Relaxed structures: P21/m MoTe2(001) on R-3m LiPb(11-20)

5 cells of MoTe2(001) on 6 of LiPb(11-20), with [100] along [0001]; the film is strained by −1.5% and −3.4% in the plane and +4.1% along its normal. The learned potential PET-MAD placed the film on the substrate, for up to three pairs of terminations. DFT then relaxed up to 6 Å on each side of the interface, with the rest of the substrate held and the rest of the film rigid, and the same atoms of each slab alone.

The interface (30 Li, 20 Mo, 30 Pb and 40 Te atoms), relaxed in r2SCAN+rVV10:
120
Lattice="3.5402 4.9863 0 -14.0466 9.9727 0 0 0 38.4" pbc="T T F"
Li -0.006 0.011 7.108
Pb -1.76 2.506 7.11
Pb 1.761 2.506 7.11
Li -7.029 4.997 7.108
Li -3.508 4.997 7.108
Li 0.013 4.997 7.108
Pb -8.783 7.492 7.11
Pb -5.262 7.492 7.11
Pb -1.741 7.492 7.11
Li -10.531 9.983 7.108
Li -7.01 9.983 7.108
Pb -8.764 12.478 7.11
Li -3.514 2.507 9.637
Li 0.007 2.507 9.637
Pb -5.268 5 9.553
Pb -1.747 5 9.553
Pb 1.774 5 9.553
Li -10.537 7.494 9.637
Li -7.016 7.494 9.637
Li -3.495 7.494 9.637
Pb -12.292 9.986 9.553
Pb -8.77 9.986 9.553
Pb -5.249 9.986 9.553
Li -10.518 12.48 9.637
Li 0 0 12.078
Pb -1.751 2.493 12.078
Pb 1.77 2.493 12.078
Li -7.023 4.986 12.078
Li -3.502 4.986 12.078
Li 0.019 4.986 12.078
Pb -8.774 7.479 12.078
Pb -5.253 7.479 12.078
Pb -1.732 7.48 12.078
Li -10.525 9.973 12.078
Li -7.004 9.973 12.078
Pb -8.755 12.466 12.078
Li -0.008 2.56 14.389
Li -3.425 7.457 14.391
Li -3.518 2.592 14.54
Li -7.015 7.548 14.54
Li -10.572 7.566 14.452
Pb -5.241 10.038 14.624
Li -10.472 12.516 14.563
Pb -12.305 10.052 14.74
Pb -5.34 5.035 14.812
Pb -1.678 5.033 14.755
Pb 1.776 5.054 14.758
Pb -8.742 10 14.776
Pb -5.017 7.649 16.844
Pb 1.609 2.559 16.875
Pb -8.899 7.335 16.932
Pb -1.596 2.499 16.965
Pb -1.847 7.556 17.089
Li -3.439 4.924 17.178
Li -10.528 10.137 17.225
Pb -8.54 12.476 17.203
Li -7.036 9.785 17.414
Li -10.502 14.773 17.641
Li 0.048 5.283 17.767
Li -3.567 10.024 18.233
Te -11.222 10.859 19.948
Te 0.007 2.936 19.983
Te -2.846 4.888 19.955
Te -5.639 6.866 20.015
Te -8.413 8.928 19.967
Te 0.324 6.345 20.534
Te -10.892 14.348 20.502
Te -2.502 8.345 20.57
Te -5.289 10.334 20.565
Te -8.094 12.338 20.567
Mo -1.09 4.421 21.941
Mo -12.254 12.373 21.917
Mo -3.858 6.373 21.965
Mo -6.684 8.395 21.964
Mo -9.477 10.392 21.956
Mo -0.926 1.604 22.11
Mo -3.758 3.58 22.118
Mo -9.353 7.583 22.12
Mo -12.157 9.579 22.113
Mo -6.546 5.578 22.179
Te 1.223 4.625 23.522
Te -10.013 12.617 23.543
Te -1.587 6.616 23.566
Te -4.406 8.599 23.571
Te -7.204 10.624 23.559
Te -1.982 3.091 24.099
Te -4.776 5.073 24.136
Te -7.608 7.096 24.132
Te -10.408 9.082 24.11
Te -13.207 11.09 24.088
Te -0.264 5.503 27.237
Te -3.074 7.497 27.237
Te -5.883 9.492 27.237
Te -8.692 11.486 27.237
Te -11.502 13.481 27.237
Te -0.62 2.022 27.788
Te -3.429 4.016 27.788
Te -6.238 6.011 27.788
Te -9.047 8.006 27.788
Te -11.857 10 27.788
Mo 0.769 3.982 29.218
Mo -2.04 5.977 29.218
Mo -4.849 7.971 29.218
Mo -7.659 9.966 29.218
Mo -10.468 11.961 29.218
Mo 0.655 6.794 29.421
Mo -2.155 8.789 29.421
Mo -4.964 10.784 29.421
Mo -7.773 12.778 29.421
Mo -10.583 14.773 29.421
Te -1.5 3.761 30.866
Te -4.309 5.756 30.866
Te -7.119 7.75 30.866
Te -9.928 9.745 30.866
Te -12.737 11.739 30.866
Te 1.685 5.273 31.4
Te -1.124 7.267 31.4
Te -3.933 9.262 31.4
Te -6.743 11.256 31.4
Te -9.552 13.251 31.4

The strained slab of P21/m MoTe2(001) alone (20 Mo and 40 Te atoms), relaxed in r2SCAN+rVV10:
60
Lattice="3.5402 4.9863 0 -14.0466 9.9727 0 0 0 25.6" pbc="T T F"
Te -0.025 2.847 7.082
Te -2.834 4.842 7.083
Te -5.644 6.836 7.082
Te -8.453 8.831 7.083
Te -11.262 10.826 7.083
Te 0.316 6.304 7.646
Te -2.493 8.298 7.647
Te -5.302 10.293 7.647
Te -8.112 12.287 7.646
Te -10.921 14.282 7.647
Mo -1.074 4.345 9.058
Mo -3.884 6.34 9.059
Mo -6.693 8.334 9.059
Mo -9.503 10.329 9.058
Mo -12.312 12.323 9.059
Mo -0.952 1.543 9.255
Mo -3.761 3.537 9.255
Mo -6.57 5.531 9.255
Mo -9.38 7.526 9.255
Mo -12.189 9.52 9.255
Te 1.199 4.571 10.66
Te -1.611 6.566 10.66
Te -4.42 8.56 10.66
Te -7.229 10.555 10.66
Te -10.039 12.549 10.66
Te -2.003 3.037 11.234
Te -4.813 5.031 11.234
Te -7.622 7.026 11.234
Te -10.431 9.02 11.234
Te -13.241 11.014 11.234
Te -0.532 5.109 14.331
Te -3.342 7.104 14.331
Te -6.151 9.098 14.331
Te -8.96 11.093 14.331
Te -11.77 13.087 14.331
Te -0.888 1.629 14.882
Te -3.697 3.623 14.882
Te -6.506 5.617 14.882
Te -9.316 7.612 14.882
Te -12.125 9.607 14.882
Mo 0.501 3.589 16.312
Mo -2.308 5.583 16.312
Mo -5.117 7.578 16.312
Mo -7.927 9.573 16.312
Mo -10.736 11.567 16.312
Mo 0.387 6.401 16.515
Mo -2.423 8.395 16.515
Mo -5.232 10.39 16.515
Mo -8.041 12.384 16.515
Mo -10.851 14.379 16.515
Te -1.768 3.368 17.959
Te -4.577 5.362 17.959
Te -7.386 7.357 17.959
Te -10.196 9.351 17.959
Te -13.005 11.346 17.959
Te 1.417 4.879 18.493
Te -1.392 6.874 18.493
Te -4.201 8.868 18.493
Te -7.011 10.863 18.493
Te -9.82 12.857 18.493

The interface (30 Li, 20 Mo, 30 Pb and 40 Te atoms), relaxed in r2SCAN+rVV10:
120
Lattice="3.5402 4.9863 0 -14.0466 9.9727 0 0 0 38.4" pbc="T T F"
Li -0.006 0.011 7.122
Pb -1.76 2.506 7.125
Pb 1.761 2.506 7.125
Li -7.029 4.997 7.122
Li -3.508 4.997 7.122
Li 0.013 4.997 7.122
Pb -8.783 7.492 7.125
Pb -5.262 7.492 7.125
Pb -1.741 7.492 7.125
Li -10.531 9.983 7.122
Li -7.01 9.983 7.122
Pb -8.764 12.478 7.125
Pb -5.268 5 9.567
Pb -1.747 5 9.567
Pb 1.774 5 9.567
Pb -12.292 9.986 9.567
Pb -8.77 9.986 9.567
Pb -5.249 9.986 9.567
Li -3.514 2.507 9.652
Li 0.007 2.507 9.652
Li -10.537 7.494 9.652
Li -7.016 7.494 9.652
Li -3.495 7.494 9.652
Li -10.518 12.48 9.652
Li 0 0 12.092
Pb -1.751 2.493 12.092
Pb 1.77 2.493 12.092
Li -7.023 4.986 12.092
Li -3.502 4.986 12.092
Li 0.019 4.986 12.092
Pb -8.774 7.479 12.092
Pb -5.253 7.479 12.092
Pb -1.732 7.48 12.092
Li -10.525 9.973 12.092
Li -7.004 9.973 12.092
Pb -8.755 12.466 12.092
Li 0.032 2.459 14.403
Li -10.594 7.537 14.403
Li -7.006 7.446 14.548
Li -3.452 7.424 14.464
Li -0.009 7.461 14.578
Pb -5.237 9.94 14.642
Li -10.503 12.402 14.553
Pb -1.717 4.938 14.757
Pb -5.283 4.991 14.797
Pb 1.788 4.951 14.771
Pb -12.343 9.958 14.767
Pb -8.678 9.959 14.818
Pb -1.58 2.454 16.89
Pb -8.996 7.344 16.855
Pb -5.124 7.649 16.944
Pb 1.627 2.513 16.975
Pb -8.627 12.418 17.099
Li -3.49 4.853 17.244
Pb -1.937 7.495 17.215
Li -10.573 10.066 17.185
Li -6.992 5.199 17.451
Li 0.031 5.199 17.654
Li -10.522 14.69 17.77
Li -6.892 9.966 18.255
Te 0.05 2.074 20
Te -2.766 4.127 19.96
Te -5.57 6.057 19.981
Te -8.348 8.12 20.026
Te -11.14 10.097 19.964
Te 0.445 5.623 20.514
Te -10.771 13.628 20.541
Te -2.351 7.635 20.579
Te -5.153 9.64 20.574
Te -7.944 11.628 20.581
Mo -1.738 2.615 21.934
Mo -4.508 4.592 21.972
Mo -7.301 6.591 21.978
Mo -10.13 8.614 21.977
Mo -12.892 10.56 21.955
Mo 0.989 3.409 22.12
Mo -1.829 5.409 22.124
Mo -4.633 7.406 22.13
Mo -10.229 11.409 22.125
Mo -7.434 9.408 22.186
Te 2.381 5.377 23.533
Te -0.432 7.357 23.56
Te -3.24 9.351 23.573
Te -6.037 11.376 23.582
Te -8.857 13.357 23.58
Te -0.773 3.904 24.097
Te -3.574 5.912 24.12
Te -6.373 7.898 24.142
Te -9.203 9.921 24.141
Te -12 11.899 24.108
Te 1.043 6.472 27.246
Te -1.766 8.467 27.246
Te -4.576 10.461 27.246
Te -7.385 12.456 27.246
Te -10.194 14.45 27.246
Te 0.667 2.962 27.794
Te -2.142 4.957 27.794
Te -4.952 6.951 27.794
Te -7.761 8.945 27.794
Te -10.57 10.94 27.794
Mo -0.72 1.01 29.23
Mo -3.53 3.004 29.23
Mo -6.339 4.999 29.23
Mo -9.148 6.993 29.23
Mo -11.957 8.988 29.23
Mo 0.132 5.175 29.425
Mo -2.677 7.17 29.425
Mo -5.487 9.164 29.425
Mo -8.296 11.159 29.425
Mo -11.105 13.153 29.425
Te -1.258 3.217 30.874
Te -4.068 5.212 30.874
Te -6.877 7.206 30.874
Te -9.686 9.201 30.874
Te -12.496 11.195 30.874
Te 1.905 4.696 31.405
Te -0.904 6.69 31.405
Te -3.714 8.685 31.405
Te -6.523 10.68 31.405
Te -9.332 12.674 31.405

The strained slab of P21/m MoTe2(001) alone (20 Mo and 40 Te atoms), relaxed in r2SCAN+rVV10:
60
Lattice="3.5402 4.9863 0 -14.0466 9.9727 0 0 0 25.6" pbc="T T F"
Te 0.006 2.03 7.081
Te -2.803 4.025 7.08
Te -5.613 6.019 7.081
Te -8.422 8.014 7.08
Te -11.231 10.008 7.081
Te 0.393 5.551 7.644
Te -2.416 7.545 7.643
Te -5.226 9.54 7.643
Te -8.035 11.534 7.643
Te -10.844 13.529 7.643
Mo -1.756 2.525 9.054
Mo -4.564 4.519 9.054
Mo -7.375 6.514 9.054
Mo -10.183 8.508 9.054
Mo -12.993 10.503 9.054
Mo 0.932 3.333 9.257
Mo -1.879 5.329 9.256
Mo -4.687 7.323 9.257
Mo -7.496 9.317 9.256
Mo -10.307 11.313 9.256
Te 2.323 5.294 10.658
Te -0.486 7.289 10.658
Te -3.296 9.283 10.658
Te -6.105 11.278 10.658
Te -8.914 13.273 10.658
Te -0.836 3.82 11.232
Te -3.646 5.814 11.233
Te -6.455 7.809 11.233
Te -9.265 9.804 11.232
Te -12.074 11.797 11.233
Te 0.606 5.857 14.327
Te -2.203 7.851 14.327
Te -5.013 9.846 14.327
Te -7.822 11.841 14.327
Te -10.631 13.835 14.327
Te 0.23 2.347 14.875
Te -2.579 4.341 14.875
Te -5.388 6.336 14.875
Te -8.198 8.33 14.875
Te -11.007 10.325 14.875
Mo 2.383 5.381 16.311
Mo -0.426 7.375 16.311
Mo -3.236 9.37 16.311
Mo -6.045 11.364 16.311
Mo -8.854 13.359 16.311
Mo -0.305 4.56 16.507
Mo -3.114 6.555 16.507
Mo -5.924 8.549 16.507
Mo -8.733 10.544 16.507
Mo -11.542 12.538 16.507
Te -1.695 2.602 17.956
Te -4.505 4.597 17.956
Te -7.314 6.591 17.956
Te -10.123 8.586 17.956
Te -12.933 10.58 17.956
Te 1.468 4.081 18.486
Te -1.341 6.075 18.486
Te -4.15 8.07 18.486
Te -6.96 10.064 18.486
Te -9.769 12.059 18.486
